Relaxed structures: P-1 Te3SeO8(001) on P63/mmc MoTe2(0001)

3 cells of Te3SeO8(001) on 8 of MoTe2(0001), with [2-10] along [5-4-10]; the film is strained by −1.9% and −5.0% in the plane and +1.8% along its normal. The learned potential PET-MAD placed the film on the substrate, for up to three pairs of terminations. DFT then relaxed up to 6 Å on each side of the interface, with the rest of the substrate held and the rest of the film rigid, and the same atoms of each slab alone.

The interface (32 Mo, 96 O, 12 Se and 100 Te atoms), relaxed in r2SCAN+rVV10:
240
Lattice="-1.7729 9.2123 0 -8.8645 -3.0708 0 0 0 64" pbc="T T F"
Te -7.097 -2.047 7.354
Te -8.87 1.024 7.354
Te -5.324 1.024 7.354
Te -1.778 1.024 7.354
Te -7.097 4.094 7.354
Te -3.551 4.094 7.354
Te -5.324 7.165 7.354
Te -1.778 7.165 7.354
Mo -8.871 -1.023 9.143
Mo -5.326 -1.023 9.143
Mo -7.099 2.048 9.143
Mo -3.553 2.048 9.143
Mo -8.871 5.119 9.143
Mo -5.326 5.119 9.143
Mo -1.78 5.119 9.143
Mo -3.553 8.19 9.143
Te -7.098 -2.047 10.937
Te -8.87 1.024 10.937
Te -5.325 1.024 10.937
Te -1.779 1.024 10.937
Te -7.098 4.094 10.937
Te -3.552 4.094 10.937
Te -5.325 7.165 10.937
Te -1.779 7.165 10.937
Te -8.865 -1.024 14.415
Te -5.319 -1.024 14.415
Te -7.092 2.047 14.415
Te -3.546 2.047 14.415
Te -8.865 5.118 14.415
Te -5.319 5.118 14.415
Te -1.773 5.118 14.415
Te -3.546 8.189 14.415
Mo -7.092 -2.047 16.21
Mo -8.865 1.024 16.21
Mo -5.319 1.024 16.21
Mo -1.773 1.024 16.21
Mo -7.092 4.094 16.21
Mo -3.546 4.094 16.21
Mo -5.319 7.165 16.21
Mo -1.773 7.165 16.21
Te -8.865 -1.024 18.006
Te -5.319 -1.024 18.006
Te -7.092 2.047 18.006
Te -3.546 2.047 18.006
Te -8.865 5.118 18.006
Te -5.319 5.118 18.006
Te -1.773 5.118 18.006
Te -3.546 8.189 18.006
Te -7.092 -2.047 21.535
Te -8.865 1.024 21.535
Te -5.319 1.024 21.535
Te -1.773 1.024 21.535
Te -7.092 4.094 21.535
Te -3.546 4.094 21.535
Te -5.319 7.165 21.535
Te -1.773 7.165 21.535
Mo -8.865 -1.024 23.33
Mo -5.319 -1.024 23.33
Mo -7.092 2.047 23.33
Mo -3.546 2.047 23.33
Mo -8.865 5.118 23.33
Mo -5.319 5.118 23.33
Mo -1.773 5.118 23.33
Mo -3.546 8.189 23.33
Te -7.092 -2.047 25.125
Te -8.865 1.024 25.125
Te -5.319 1.024 25.125
Te -1.773 1.024 25.125
Te -7.092 4.094 25.125
Te -3.546 4.094 25.125
Te -5.319 7.165 25.125
Te -1.773 7.165 25.125
Te -8.877 -1.009 28.582
Te -5.328 -1.013 28.601
Te -7.11 2.068 28.592
Te -3.572 2.069 28.596
Te -8.879 5.129 28.605
Te -5.338 5.129 28.605
Te -1.805 5.142 28.598
Te -3.557 8.197 28.595
Mo -7.109 -2.033 30.389
Mo -8.892 1.045 30.37
Mo -5.345 1.038 30.389
Mo -1.792 1.04 30.37
Mo -7.11 4.107 30.402
Mo -3.569 4.114 30.401
Mo -5.325 7.174 30.396
Mo -1.789 7.186 30.402
Te -8.893 -0.995 32.153
Te -5.325 -1.012 32.172
Te -7.131 2.048 32.179
Te -3.561 2.049 32.17
Te -8.876 5.141 32.197
Te -5.339 5.131 32.202
Te -1.786 5.13 32.19
Te -3.56 8.226 32.181
O -8.447 -1.508 35.345
O -6.052 2.701 35.289
O -3.718 6.667 35.297
Se -2.1 7.122 35.544
Se -6.837 -1.042 35.607
Se -4.433 3.083 35.6
O -3.861 1.583 36.205
O -1.457 5.665 36.178
O -7.964 6.703 36.201
O -3.777 -0.991 36.745
Te -1.245 1.204 36.694
Te -7.723 2.257 36.687
O -1.425 3.094 36.749
O -7.925 4.135 36.745
Te -5.371 6.332 36.697
O -2.167 8.099 36.934
O -6.919 -0.09 37.013
O -4.523 4.023 37.019
Te -4.302 0.447 38.04
Te -1.927 4.547 38.027
Te -8.438 5.569 38.044
O -8.816 -1.866 38.14
O -6.431 2.254 38.125
O -4.072 6.345 38.135
O -8.92 1.829 38.238
O -2.434 0.802 38.261
O -6.568 5.923 38.26
Te -7.969 -0.652 39.436
Te -5.592 3.45 39.446
Te -3.231 7.541 39.446
O -6.611 -2.005 39.481
O -4.243 2.091 39.484
O -1.87 6.191 39.478
O -3.86 -0.764 39.631
O -1.5 3.337 39.626
O -8 4.356 39.628
O -8.966 -1.46 40.859
O -6.602 2.635 40.859
O -4.238 6.729 40.859
O -6.215 -0.161 41.047
O -3.851 3.933 41.047
O -10.351 4.957 41.047
Te -4.882 -1.514 41.084
Te -2.518 2.581 41.084
Te -9.018 3.604 41.084
O -1.491 0.016 42.207
O -7.992 1.04 42.207
O -5.628 5.134 42.207
O -3.996 -0.259 42.332
O -1.632 3.835 42.332
O -8.133 4.859 42.332
Te -8.493 -2.574 42.465
Te -6.129 1.521 42.465
Te -3.765 5.615 42.465
O -3.476 2.064 43.493
O -9.976 3.088 43.493
O -7.612 7.182 43.493
O -9.184 -1.173 43.697
O -6.82 2.921 43.697
O -4.456 7.016 43.697
Te -2.683 -0.281 43.755
Te -9.184 0.743 43.755
Te -6.82 4.837 43.755
O -6.626 0.363 44.329
O -4.262 4.458 44.329
O -1.898 8.552 44.329
Se -5.968 -1.114 44.945
Se -3.604 2.98 44.945
Se -10.105 4.004 44.945
O -4.381 -0.659 45.25
O -2.017 3.435 45.25
O -8.518 4.459 45.25
O -2.029 0.557 46.627
O -8.53 1.58 46.627
O -6.166 5.675 46.627
Se -0.441 0.997 46.944
Se -6.942 2.021 46.944
Se -4.578 6.115 46.944
O -6.293 0.54 47.559
O -3.929 4.635 47.559
O -10.429 5.658 47.559
Te -3.733 0.161 48.129
Te -1.369 4.255 48.129
Te -7.87 5.279 48.129
O -6.106 -2.019 48.187
O -3.743 2.076 48.187
O -1.379 6.17 48.187
O -0.58 1.909 48.4
O -7.08 2.933 48.4
O -4.717 7.027 48.4
Te -6.791 -0.619 49.425
Te -4.427 3.476 49.425
Te -2.063 7.57 49.425
O -2.429 0.143 49.556
O -8.93 1.167 49.556
O -6.566 5.261 49.556
O -4.926 -0.145 49.67
O -2.562 3.95 49.67
O -9.062 4.973 49.67
O -0.215 0.045 50.836
O -6.715 1.069 50.836
Te -1.544 1.401 50.805
Te -8.045 2.424 50.805
O -4.352 5.163 50.836
Te -5.681 6.518 50.805
O -6.321 -1.733 51.031
O -3.957 2.362 51.031
O -1.593 6.456 51.031
O -2.575 0.638 52.254
O -9.076 1.662 52.254
O -6.712 5.756 52.254
O -8.69 -1.236 52.463
Te -4.944 1.516 52.46
O -6.326 2.858 52.463
Te -2.581 5.61 52.46
Te -9.081 6.634 52.46
O -3.963 6.952 52.463
O -3.974 -0.904 53.656
O -1.61 3.19 53.656
O -8.111 4.214 53.656
O -6.471 -1.368 53.788
O -4.108 2.726 53.788
O -1.744 6.821 53.788
Te -2.082 -0.582 53.852
Te -8.582 0.441 53.852
Te -6.218 4.536 53.852
O -6.008 0.966 54.942
O -3.644 5.06 54.942
O -10.145 6.084 54.942
Te -5.159 -1.352 55.227
O -2.551 0.86 55.172
O -9.051 1.884 55.172
Te -2.795 2.742 55.227
Te -9.296 3.766 55.227
O -6.687 5.978 55.172
O -8.987 -0.655 55.699
O -6.623 3.439 55.699
O -4.26 7.534 55.699
Se -8.433 -2.153 56.334
Se -6.069 1.941 56.334
Se -3.705 6.036 56.334
O -6.809 -1.807 56.652
O -4.445 2.287 56.652
O -2.081 6.381 56.652

The strained slab of P-1 Te3SeO8(001) alone (96 O, 12 Se and 36 Te atoms), relaxed in r2SCAN+rVV10:
144
Lattice="-1.7729 9.2123 0 -8.8645 -3.0708 0 0 0 34.56" pbc="T T F"
O -8.455 -1.453 6.613
O -6.092 2.641 6.612
O -3.727 6.736 6.612
Se -6.832 -1.061 6.891
Se -4.469 3.032 6.891
Se -2.105 7.127 6.891
O -3.872 1.559 7.537
O -1.509 5.654 7.537
O -8.009 6.678 7.538
Te -1.236 1.208 8.02
Te -7.736 2.231 8.021
Te -5.372 6.325 8.021
O -3.802 -1.004 8.082
O -1.438 3.09 8.081
O -7.939 4.114 8.082
O -6.89 -0.08 8.28
O -4.527 4.014 8.279
O -2.163 8.109 8.279
Te -4.305 0.435 9.371
Te -1.94 4.529 9.371
Te -8.441 5.553 9.371
O -8.799 -1.853 9.457
O -6.435 2.241 9.456
O -4.071 6.336 9.457
O -2.431 0.785 9.577
O -8.931 1.808 9.578
O -6.568 5.902 9.578
O -6.596 -2.007 10.803
Te -7.957 -0.658 10.776
O -4.232 2.087 10.804
Te -5.593 3.436 10.776
O -1.869 6.182 10.804
Te -3.229 7.531 10.776
O -3.846 -0.778 10.967
O -1.481 3.316 10.968
O -7.982 4.34 10.968
O -8.951 -1.477 12.193
O -6.588 2.618 12.193
O -4.224 6.712 12.193
Te -4.867 -1.531 12.419
O -6.2 -0.178 12.382
Te -2.503 2.564 12.419
Te -9.004 3.587 12.419
O -3.836 3.916 12.382
O -10.337 4.94 12.382
O -1.476 -0.001 13.542
O -7.977 1.023 13.542
O -5.613 5.117 13.542
O -3.981 -0.276 13.667
O -1.617 3.818 13.667
O -8.118 4.842 13.667
Te -8.478 -2.591 13.8
Te -6.114 1.504 13.8
Te -3.75 5.598 13.8
O -3.461 2.047 14.828
O -9.962 3.071 14.828
O -7.598 7.165 14.828
O -9.169 -1.19 15.032
O -6.806 2.904 15.032
O -4.442 6.999 15.032
Te -2.669 -0.298 15.089
Te -9.17 0.726 15.089
Te -6.806 4.82 15.089
O -6.611 0.346 15.664
O -4.247 4.441 15.664
O -1.883 8.535 15.664
Se -5.953 -1.131 16.279
Se -3.589 2.963 16.279
Se -10.09 3.987 16.279
O -4.366 -0.676 16.585
O -2.002 3.418 16.585
O -8.503 4.442 16.585
O -2.014 0.54 17.962
O -8.515 1.563 17.962
O -6.151 5.658 17.962
Se -0.427 0.98 18.278
Se -6.927 2.004 18.278
Se -4.563 6.098 18.278
O -6.278 0.523 18.893
O -3.914 4.618 18.893
O -10.415 5.641 18.893
O -6.092 -2.036 19.521
Te -3.718 0.144 19.463
O -3.728 2.059 19.521
Te -1.354 4.239 19.463
Te -7.855 5.262 19.463
O -1.364 6.153 19.521
O -0.565 1.892 19.735
O -7.066 2.916 19.735
O -4.702 7.01 19.735
Te -6.777 -0.636 20.76
Te -4.413 3.459 20.76
Te -2.049 7.553 20.76
O -2.415 0.126 20.891
O -8.915 1.15 20.891
O -6.552 5.244 20.891
O -4.911 -0.162 21.004
O -2.547 3.933 21.004
O -9.048 4.956 21.004
Te -1.529 1.384 22.139
Te -8.03 2.407 22.139
Te -5.666 6.502 22.139
O -0.2 0.028 22.171
O -6.701 1.052 22.171
O -4.337 5.146 22.171
O -6.307 -1.75 22.366
O -3.943 2.345 22.366
O -1.579 6.439 22.366
O -2.561 0.621 23.588
O -9.062 1.645 23.588
O -6.698 5.739 23.588
O -8.676 -1.253 23.797
Te -4.93 1.499 23.795
O -6.312 2.841 23.797
Te -2.566 5.593 23.795
Te -9.067 6.617 23.795
O -3.948 6.935 23.797
O -3.959 -0.921 24.991
O -1.595 3.173 24.991
O -8.096 4.197 24.991
O -6.457 -1.385 25.122
O -4.093 2.709 25.122
O -1.729 6.804 25.122
Te -2.067 -0.599 25.186
Te -8.568 0.424 25.186
Te -6.204 4.519 25.186
O -5.993 0.949 26.277
O -3.629 5.043 26.277
O -10.13 6.067 26.277
O -2.536 0.843 26.507
O -9.037 1.867 26.507
O -6.673 5.961 26.507
Te -5.145 -1.369 26.561
Te -2.781 2.725 26.561
Te -9.281 3.749 26.561
O -8.973 -0.672 27.033
O -6.609 3.422 27.033
O -4.245 7.517 27.033
Se -8.418 -2.17 27.668
Se -6.054 1.924 27.668
Se -3.69 6.019 27.668
O -6.794 -1.824 27.987
O -4.43 2.27 27.987
O -2.066 6.364 27.987
